Relaxed structures from a DFT study of In on Si's site at the Lomer edge dislocation in Si (Fd-3m)

They can include metastable forms and reference structures, such as a clean host or a free molecule. Learned potentials proposed many of the starting structures, and made any amorphous part.

The defect in the dipole's cell (InSi559, charge -1), relaxed in r2SCAN:
560
Lattice="19.118 -19.3038 -1.9265 19.1181 19.3038 1.9234 0 0 15.3992" pbc="T T T"
Si 19.198 -17.25 -0.001
Si 21.214 -15.869 -0.001
Si 17.395 -15.835 0.001
Si 15.893 -11.679 -0.001
Si 19.628 -11.739 -0.002
Si 23.46 -11.746 0.005
Si 12.127 -11.552 -0.002
Si 25.434 -10.388 0.008
Si 10.194 -10.29 -0.001
Si 14.05 -10.291 -0.001
Si 17.782 -10.319 -0.001
Si 21.55 -10.347 -0.002
Si 8.273 -6.471 -0.001
Si 12.115 -6.471 -0.001
Si 15.826 -6.308 -0.001
Si 19.532 -6.193 -0.002
Si 23.399 -6.165 -0.005
Si 27.356 -6.027 -0.016
Si 31.268 -6.027 -0.016
Si 10.194 -5.238 -0.001
Si 6.49 -5.022 -0.001
Si 13.898 -5.022 -0.001
Si 17.579 -4.815 -0.002
Si 21.397 -4.806 -0.003
Si 25.292 -4.737 -0.005
Si 33.333 -4.738 -0.005
Si 29.312 -4.533 0.01
Si 9.003 -1.244 -0.001
Si 11.385 -1.244 0
Si 5.41 -0.765 0
Si 14.976 -0.764 -0.001
Si 1.54 -0.709 0
Si 18.848 -0.709 -0.001
Si 22.722 -0.667 -0.003
Si 35.904 -0.666 -0.004
Si 26.634 -0.52 0.011
Si 31.992 -0.52 0.011
Si 18.846 -18.594 1.923
Si 17.584 -14.478 1.923
Si 21.391 -14.501 1.926
Si 19.534 -13.103 1.924
Si 23.39 -13.144 1.928
Si 15.826 -12.991 1.924
Si 10.194 -9.009 1.924
Si 14.051 -9.007 1.924
Si 17.784 -8.982 1.923
Si 21.553 -8.954 1.922
Si 25.451 -8.934 1.92
Si 29.312 -8.923 1.919
Si 8.261 -7.746 1.924
Si 12.126 -7.745 1.924
Si 15.895 -7.621 1.924
Si 19.629 -7.561 1.923
Si 23.471 -7.568 1.921
Si 27.377 -7.475 1.914
Si 10.194 -3.992 1.924
Si 6.582 -3.721 1.924
Si 13.805 -3.721 1.924
Si 17.39 -3.459 1.923
Si 21.218 -3.435 1.922
Si 25.165 -3.34 1.921
Si 33.46 -3.341 1.921
Si 29.313 -3.117 1.939
Si 8.505 -2.478 1.924
Si 11.882 -2.478 1.924
Si 4.985 -2.099 1.925
Si 15.402 -2.098 1.923
Si 19.199 -2.053 1.923
Si 23.058 -2.02 1.922
Si 35.566 -2.019 1.921
Si 27.056 -1.888 1.923
Si 31.569 -1.889 1.923
Si 7.939 1.895 1.925
Si 12.448 1.895 1.925
Si 3.938 2.021 1.925
Si 16.451 2.021 1.924
Si 20.309 2.054 1.923
Si 24.095 2.11 1.93
Si 34.531 2.111 1.928
Si 27.626 2.484 1.922
Si 30.999 2.484 1.923
Si 10.193 3.11 1.925
Si 6.043 3.342 1.925
Si 14.344 3.341 1.925
Si 18.292 3.435 1.924
Si 22.112 3.468 1.927
Si 25.701 3.725 1.924
Si 32.924 3.725 1.923
Si 29.313 4 1.926
Si 8.257 7.482 1.925
Si 12.131 7.481 1.926
Si 16.046 7.557 1.932
Si 19.879 7.564 1.924
Si 23.613 7.625 1.923
Si 27.38 7.75 1.923
Si 10.194 8.93 1.919
Si 14.071 8.915 1.934
Si 17.956 8.955 1.925
Si 21.724 8.985 1.924
Si 25.456 9.012 1.923
Si 23.68 12.995 1.923
Si 16.108 13.138 1.922
Si 19.974 13.11 1.923
Si 18.109 14.498 1.923
Si 21.927 14.488 1.923
Si 19.196 -17.253 3.848
Si 21.21 -15.873 3.848
Si 17.395 -15.835 3.845
Si 15.894 -11.678 3.849
Si 19.63 -11.738 3.849
Si 23.47 -11.734 3.848
Si 12.127 -11.552 3.849
Si 25.45 -10.366 3.848
Si 10.194 -10.289 3.849
Si 14.051 -10.29 3.849
Si 17.784 -10.318 3.849
Si 21.553 -10.345 3.848
Si 8.272 -6.471 3.849
Si 12.115 -6.471 3.849
Si 15.827 -6.308 3.849
Si 19.533 -6.194 3.848
Si 23.4 -6.166 3.848
Si 27.353 -6.035 3.847
Si 31.272 -6.036 3.847
Si 10.193 -5.238 3.849
Si 6.489 -5.022 3.849
Si 13.899 -5.022 3.849
Si 17.58 -4.815 3.848
Si 21.397 -4.806 3.848
Si 25.291 -4.737 3.847
Si 33.334 -4.738 3.848
Si 29.312 -4.567 3.848
Si 9.003 -1.245 3.849
Si 11.385 -1.245 3.849
Si 5.41 -0.766 3.85
Si 14.977 -0.765 3.848
Si 1.538 -0.71 3.85
Si 18.85 -0.71 3.848
Si 22.724 -0.667 3.848
Si 35.901 -0.667 3.847
Si 26.662 -0.542 3.848
Si 31.964 -0.542 3.848
Si 7.544 0.544 3.849
Si 12.842 0.544 3.849
Si 3.602 0.667 3.85
Si 16.785 0.667 3.848
Si 20.66 0.709 3.848
Si 24.528 0.771 3.848
Si 34.098 0.772 3.847
Si 28.121 1.248 3.847
Si 30.504 1.248 3.848
Si 6.169 4.739 3.85
Si 21.923 4.824 3.849
Si 25.609 5.027 3.848
Si 33.016 5.027 3.847
Si 29.313 5.247 3.848
Si 8.232 6.035 3.85
Si 12.156 6.034 3.85
Si 19.973 6.199 3.849
Si 23.68 6.313 3.848
Si 27.391 6.478 3.848
Si 31.235 6.479 3.847
Si 17.953 10.348 3.849
Si 21.722 10.322 3.848
Si 25.455 10.296 3.848
Si 14.055 10.369 3.846
Si 16.035 11.735 3.848
Si 19.877 11.742 3.848
Si 23.612 11.683 3.848
Si 12.13 11.829 3.841
Si 22.116 15.844 3.848
Si 18.289 15.869 3.848
Si 20.306 17.25 3.848
Si 10.194 4.571 3.851
Si 14.218 4.739 3.85
Si 18.115 4.803 3.852
Si 16.115 6.159 3.854
Si 18.847 -18.596 5.774
Si 17.579 -14.484 5.773
Si 21.39 -14.502 5.77
Si 19.53 -13.107 5.772
Si 23.389 -13.144 5.767
Si 15.825 -12.992 5.773
Si 10.194 -9.01 5.774
Si 14.051 -9.007 5.774
Si 17.784 -8.982 5.774
Si 21.553 -8.954 5.773
Si 25.451 -8.934 5.775
Si 29.312 -8.923 5.775
Si 8.261 -7.746 5.774
Si 12.126 -7.745 5.774
Si 15.895 -7.621 5.774
Si 19.629 -7.561 5.773
Si 23.471 -7.568 5.774
Si 27.377 -7.475 5.78
Si 10.193 -3.992 5.774
Si 6.582 -3.721 5.774
Si 13.805 -3.721 5.774
Si 17.39 -3.459 5.773
Si 21.218 -3.435 5.773
Si 25.165 -3.34 5.773
Si 33.46 -3.341 5.774
Si 29.313 -3.119 5.757
Si 8.505 -2.478 5.774
Si 11.882 -2.478 5.774
Si 4.985 -2.099 5.775
Si 15.402 -2.098 5.773
Si 19.2 -2.053 5.773
Si 23.058 -2.02 5.773
Si 35.566 -2.019 5.772
Si 27.057 -1.888 5.773
Si 31.568 -1.889 5.773
Si 7.939 1.894 5.774
Si 12.448 1.893 5.774
Si 3.937 2.02 5.774
Si 16.451 2.02 5.773
Si 20.311 2.051 5.773
Si 24.095 2.11 5.767
Si 34.531 2.111 5.765
Si 27.626 2.484 5.772
Si 30.999 2.483 5.773
Si 10.193 3.108 5.774
Si 6.043 3.341 5.774
Si 14.344 3.34 5.774
Si 18.295 3.431 5.774
Si 22.113 3.468 5.77
Si 25.701 3.724 5.772
Si 32.923 3.725 5.771
Si 29.313 4 5.77
Si 8.258 7.485 5.774
Si 12.13 7.485 5.774
Si 16.036 7.569 5.774
Si 19.877 7.565 5.775
Si 23.612 7.625 5.773
Si 27.38 7.751 5.773
Si 10.194 8.932 5.774
Si 14.056 8.937 5.774
Si 17.954 8.957 5.774
Si 21.722 8.986 5.773
Si 25.455 9.013 5.773
Si 23.679 12.995 5.773
Si 16.107 13.137 5.774
Si 19.973 13.109 5.774
Si 18.109 14.498 5.774
Si 21.926 14.488 5.773
Si 19.196 -17.251 7.698
Si 21.212 -15.87 7.697
Si 17.389 -15.841 7.698
Si 15.893 -11.68 7.698
Si 19.627 -11.74 7.697
Si 23.46 -11.746 7.69
Si 12.126 -11.555 7.698
Si 25.434 -10.388 7.687
Si 10.194 -10.291 7.699
Si 14.05 -10.292 7.698
Si 17.781 -10.32 7.698
Si 21.549 -10.348 7.696
Si 8.273 -6.471 7.699
Si 12.115 -6.471 7.699
Si 15.826 -6.308 7.699
Si 19.532 -6.193 7.698
Si 23.399 -6.165 7.7
Si 27.356 -6.027 7.71
Si 31.268 -6.027 7.71
Si 10.194 -5.237 7.699
Si 6.49 -5.022 7.699
Si 13.898 -5.022 7.699
Si 17.579 -4.815 7.698
Si 21.397 -4.806 7.699
Si 25.292 -4.737 7.7
Si 33.333 -4.738 7.7
Si 29.312 -4.534 7.687
Si 9.003 -1.244 7.698
Si 11.385 -1.245 7.699
Si 5.41 -0.766 7.699
Si 14.976 -0.765 7.698
Si 1.54 -0.71 7.699
Si 18.849 -0.71 7.698
Si 22.722 -0.667 7.699
Si 35.903 -0.667 7.698
Si 26.634 -0.52 7.684
Si 31.993 -0.52 7.683
Si 7.545 0.544 7.699
Si 12.842 0.544 7.699
Si 3.603 0.667 7.699
Si 16.785 0.667 7.698
Si 20.659 0.708 7.698
Si 24.517 0.782 7.686
Si 34.109 0.783 7.685
Si 28.12 1.246 7.694
Si 30.505 1.246 7.695
Si 10.194 4.571 7.697
Si 6.169 4.739 7.698
Si 14.219 4.738 7.698
Si 18.116 4.802 7.696
Si 21.928 4.818 7.699
Si 25.609 5.025 7.697
Si 33.016 5.025 7.696
Si 29.313 5.243 7.696
Si 8.232 6.035 7.698
Si 12.156 6.034 7.698
Si 16.116 6.159 7.694
Si 19.977 6.196 7.698
Si 23.681 6.311 7.697
Si 27.391 6.475 7.697
Si 31.234 6.476 7.696
Si 17.953 10.348 7.7
Si 21.722 10.322 7.698
Si 25.456 10.296 7.698
Si 14.055 10.369 7.702
Si 16.035 11.735 7.701
Si 19.877 11.742 7.699
Si 23.612 11.682 7.698
Si 12.129 11.828 7.707
Si 22.116 15.844 7.698
Si 18.288 15.868 7.699
Si 20.306 17.25 7.698
Si 29.313 -2.972 9.505
Si 18.843 -18.595 9.623
Si 17.579 -14.485 9.623
Si 21.392 -14.499 9.622
Si 19.53 -13.107 9.623
Si 23.391 -13.14 9.621
Si 15.825 -12.993 9.623
Si 10.194 -9.011 9.623
Si 14.049 -9.008 9.623
Si 17.781 -8.983 9.623
Si 21.549 -8.956 9.621
Si 25.435 -8.96 9.603
Si 29.312 -8.922 9.626
Si 8.262 -7.746 9.624
Si 12.125 -7.746 9.623
Si 15.892 -7.622 9.623
Si 19.624 -7.562 9.623
Si 23.466 -7.571 9.623
Si 27.341 -7.512 9.618
Si 10.194 -3.992 9.624
Si 6.583 -3.721 9.624
Si 13.805 -3.72 9.623
Si 17.389 -3.458 9.623
Si 21.218 -3.433 9.623
Si 25.178 -3.341 9.626
Si 33.447 -3.342 9.626
Si 8.505 -2.477 9.623
Si 11.882 -2.478 9.624
Si 4.985 -2.098 9.624
Si 15.402 -2.097 9.623
Si 19.2 -2.053 9.623
Si 23.067 -2.023 9.623
Si 35.558 -2.023 9.622
Si 27.06 -1.86 9.589
Si 31.565 -1.86 9.588
Si 7.938 1.895 9.623
Si 12.449 1.895 9.623
Si 3.936 2.02 9.624
Si 16.452 2.021 9.623
Si 20.311 2.053 9.623
Si 24.104 2.101 9.623
Si 34.522 2.102 9.621
Si 27.626 2.482 9.619
Si 30.999 2.481 9.621
Si 10.193 3.11 9.623
Si 6.042 3.342 9.623
Si 14.345 3.341 9.623
Si 18.294 3.434 9.623
Si 22.118 3.462 9.624
Si 25.702 3.723 9.621
Si 32.923 3.723 9.621
Si 29.313 3.997 9.621
Si 8.257 7.481 9.622
Si 12.131 7.481 9.622
Si 16.045 7.557 9.617
Si 19.88 7.563 9.623
Si 23.614 7.623 9.622
Si 27.381 7.748 9.622
Si 10.194 8.93 9.628
Si 14.071 8.915 9.614
Si 17.957 8.955 9.623
Si 21.725 8.984 9.623
Si 25.457 9.011 9.623
Si 23.68 12.995 9.623
Si 16.108 13.138 9.626
Si 19.974 13.11 9.624
Si 18.109 14.498 9.624
Si 21.927 14.488 9.623
Si 19.196 -17.251 11.547
Si 21.212 -15.869 11.547
Si 17.389 -15.841 11.547
Si 15.893 -11.68 11.548
Si 19.628 -11.74 11.547
Si 23.467 -11.738 11.547
Si 12.127 -11.555 11.548
Si 25.444 -10.374 11.547
Si 10.194 -10.291 11.548
Si 14.05 -10.292 11.548
Si 17.782 -10.319 11.548
Si 21.551 -10.346 11.547
Si 8.275 -6.472 11.549
Si 12.113 -6.471 11.548
Si 15.818 -6.309 11.548
Si 19.513 -6.194 11.547
Si 23.362 -6.162 11.547
Si 27.233 -6.123 11.547
Si 31.393 -6.125 11.547
Si 10.194 -5.237 11.549
Si 6.495 -5.022 11.549
Si 13.893 -5.022 11.548
Si 17.567 -4.815 11.548
Si 21.371 -4.808 11.547
Si 25.253 -4.759 11.547
Si 33.372 -4.761 11.547
In 29.314 -4.556 11.545
Si 9.003 -1.244 11.549
Si 11.385 -1.244 11.549
Si 5.409 -0.765 11.549
Si 14.977 -0.764 11.548
Si 1.536 -0.709 11.549
Si 18.852 -0.709 11.548
Si 22.729 -0.668 11.548
Si 35.896 -0.668 11.546
Si 26.67 -0.543 11.547
Si 31.955 -0.544 11.547
Si 7.544 0.545 11.549
Si 12.842 0.545 11.549
Si 3.601 0.667 11.549
Si 16.787 0.668 11.548
Si 20.663 0.709 11.548
Si 24.536 0.767 11.548
Si 34.089 0.767 11.546
Si 30.503 1.25 11.548
Si 28.122 1.25 11.546
Si 10.194 4.572 11.548
Si 6.168 4.739 11.548
Si 14.219 4.739 11.548
Si 18.114 4.805 11.548
Si 21.928 4.818 11.548
Si 25.61 5.023 11.547
Si 33.015 5.023 11.547
Si 29.313 5.24 11.547
Si 8.23 6.035 11.548
Si 12.157 6.034 11.549
Si 16.113 6.163 11.548
Si 19.977 6.196 11.548
Si 23.682 6.31 11.547
Si 27.392 6.473 11.547
Si 31.234 6.474 11.546
Si 14.07 10.343 11.53
Si 17.957 10.347 11.547
Si 21.725 10.32 11.547
Si 25.457 10.294 11.547
Si 16.04 11.732 11.549
Si 19.881 11.741 11.548
Si 23.615 11.682 11.548
Si 12.164 11.792 11.545
Si 22.117 15.845 11.548
Si 18.288 15.871 11.549
Si 20.306 17.251 11.547
Si 18.848 -18.594 13.473
Si 17.58 -14.484 13.472
Si 21.392 -14.499 13.472
Si 19.531 -13.107 13.472
Si 23.392 -13.14 13.473
Si 15.826 -12.992 13.473
Si 10.194 -9.01 13.473
Si 14.049 -9.008 13.473
Si 17.781 -8.983 13.473
Si 21.549 -8.955 13.473
Si 25.435 -8.961 13.492
Si 29.311 -8.922 13.467
Si 8.262 -7.746 13.474
Si 12.125 -7.746 13.473
Si 15.892 -7.621 13.473
Si 19.624 -7.562 13.472
Si 23.466 -7.571 13.471
Si 27.34 -7.512 13.475
Si 10.194 -3.992 13.474
Si 6.583 -3.72 13.474
Si 13.805 -3.72 13.473
Si 17.389 -3.458 13.473
Si 21.218 -3.433 13.472
Si 25.178 -3.341 13.468
Si 33.447 -3.342 13.468
Si 8.505 -2.477 13.474
Si 11.882 -2.478 13.474
Si 4.985 -2.098 13.475
Si 15.402 -2.097 13.473
Si 19.2 -2.053 13.473
Si 23.066 -2.022 13.472
Si 35.558 -2.023 13.471
Si 27.06 -1.86 13.505
Si 31.565 -1.86 13.505
Si 7.938 1.895 13.474
Si 12.449 1.895 13.474
Si 3.936 2.02 13.474
Si 16.452 2.021 13.473
Si 20.311 2.053 13.472
Si 24.104 2.101 13.473
Si 34.522 2.102 13.471
Si 27.626 2.481 13.473
Si 30.999 2.481 13.475
Si 10.193 3.111 13.474
Si 6.042 3.342 13.473
Si 14.345 3.341 13.474
Si 18.294 3.435 13.473
Si 22.118 3.462 13.473
Si 25.702 3.723 13.474
Si 32.923 3.723 13.473
Si 29.313 3.997 13.474
Si 8.256 7.482 13.473
Si 12.131 7.482 13.474
Si 16.039 7.565 13.474
Si 19.879 7.564 13.473
Si 23.613 7.623 13.472
Si 27.381 7.748 13.472
Si 10.194 8.926 13.473
Si 14.061 8.929 13.474
Si 17.955 8.956 13.473
Si 21.724 8.985 13.473
Si 25.457 9.011 13.473
Si 23.688 12.995 13.472
Si 16.146 13.141 13.474
Si 19.993 13.109 13.473
Si 18.136 14.496 13.473
Si 21.939 14.488 13.473
Si 29.313 -2.973 13.588
Si 7.545 0.545 15.399
Si 12.842 0.545 15.399
Si 3.603 0.668 15.399
Si 16.785 0.668 15.398
Si 20.658 0.71 15.397
Si 24.517 0.782 15.409
Si 34.109 0.783 15.408
Si 28.12 1.246 15.399
Si 30.505 1.246 15.4
Si 10.194 4.572 15.399
Si 6.169 4.739 15.399
Si 14.219 4.739 15.399
Si 18.114 4.805 15.398
Si 21.927 4.819 15.397
Si 25.609 5.025 15.398
Si 33.016 5.025 15.397
Si 29.313 5.243 15.398
Si 8.23 6.035 15.399
Si 12.157 6.034 15.399
Si 16.113 6.163 15.399
Si 19.976 6.196 15.398
Si 23.681 6.312 15.398
Si 27.391 6.475 15.398
Si 31.234 6.476 15.397
Si 14.071 10.343 15.418
Si 17.957 10.347 15.399
Si 21.725 10.321 15.398
Si 25.457 10.295 15.397
Si 16.04 11.732 15.398
Si 19.881 11.741 15.398
Si 23.614 11.682 15.397
Si 12.165 11.791 15.402
Si 22.117 15.845 15.398
Si 18.288 15.871 15.398
Si 20.306 17.251 15.398
